Relaxed structures: P63/mmc MoSe2(0001) on P4/nmm Bi2OS2(001)

5 cells of MoSe2(0001) on 3 of Bi2OS2(001), with [1-100] along [110]; the film is strained by +1.3% and −2.5% in the plane and +0.6% along its normal. The learned potential PET-MAD placed the film on the substrate, for up to three pairs of terminations. DFT then relaxed up to 6 Å on each side of the interface, with the rest of the substrate held and the rest of the film rigid, and the same atoms of each slab alone.

The strained slab of P63/mmc MoSe2(0001) alone (20 Mo and 40 Se atoms), relaxed in r2SCAN+rVV10:
60
Lattice="3.9508 3.9508 0 -7.9017 3.9508 0 0 0 38.4" pbc="T T F"
Se -0.774 0.74 7.616
Se -3.144 3.11 7.616
Se 0.016 3.9 7.616
Se -5.515 5.481 7.616
Se -2.354 6.271 7.616
Mo 0.554 2.067 9.277
Mo -4.978 3.648 9.277
Mo -1.817 4.438 9.277
Mo 1.344 5.228 9.278
Mo -4.187 6.808 9.278
Se -0.774 0.74 10.938
Se -3.144 3.11 10.938
Se 0.017 3.9 10.938
Se -5.515 5.481 10.938
Se -2.354 6.271 10.938
Se -1.343 2.535 14.201
Se 1.818 3.325 14.201
Se -6.874 4.116 14.201
Se -3.713 4.906 14.201
Se -0.552 5.696 14.201
Mo 0.491 1.998 15.868
Mo -5.04 3.578 15.868
Mo -1.879 4.368 15.868
Mo 1.281 5.159 15.868
Mo -4.25 6.739 15.868
Se -1.343 2.535 17.535
Se 1.817 3.325 17.535
Se -6.875 4.115 17.535
Se -3.714 4.906 17.535
Se -0.553 5.696 17.535
Se 0.5 2.007 20.804
Se -5.031 3.588 20.804
Se -1.871 4.378 20.804
Se 1.29 5.168 20.804
Se -4.241 6.748 20.804
Mo -1.334 2.545 22.469
Mo 1.827 3.335 22.469
Mo -6.865 4.125 22.469
Mo -3.704 4.915 22.469
Mo -0.544 5.705 22.469
Se 0.501 2.007 24.134
Se -5.03 3.587 24.134
Se -1.869 4.378 24.134
Se 1.291 5.168 24.134
Se -4.24 6.748 24.134
Se -1.346 2.54 27.433
Se 1.815 3.33 27.433
Se -6.877 4.12 27.433
Se -3.716 4.91 27.433
Se -0.555 5.701 27.433
Mo 0.488 2.003 29.09
Mo -5.043 3.583 29.09
Mo -1.882 4.373 29.09
Mo 1.278 5.164 29.09
Mo -4.253 6.744 29.09
Se -1.344 2.54 30.752
Se 1.816 3.33 30.752
Se -6.876 4.12 30.752
Se -3.715 4.91 30.752
Se -0.554 5.7 30.752
